Relaxed structures from a DFT study of gaseous TeBr(NH2); name: amidobromotellurium

They can include metastable forms and fragments. An ion may have rearranged or come apart. Learned potentials proposed many of the starting structures.

The neutral form of TeBr(NH2) (1 Br, 2 H, 1 N and 1 Te atoms, singlet), relaxed in ωB97X-D3(BJ):
5
pbc="F F F"
Te -0.393 1.062 0.832
Br -0.873 1.838 -1.488
N 0.345 -0.737 0.51
H 1.228 -0.758 0.022
H -0.307 -1.404 0.123

The cation of TeBr(NH2) (1 Br, 2 H, 1 N and 1 Te atoms, charge +1, doublet), relaxed in ωB97X-D3(BJ):
5
pbc="F F F"
Te 0.103 1.214 0.678
Br -1.269 1.758 -1.202
N 0.345 -0.648 0.251
H 0.904 -1.255 0.837
H -0.082 -1.069 -0.563

The anion of TeBr(NH2) (1 Br, 2 H, 1 N and 1 Te atoms, charge -1, doublet), relaxed in ωB97X-D3(BJ):
5
pbc="F F F"
Te -0.294 1.053 1.239
Br -0.762 1.443 -1.786
N 0.369 -0.762 0.588
H 1.084 -0.564 -0.105
H -0.397 -1.17 0.063
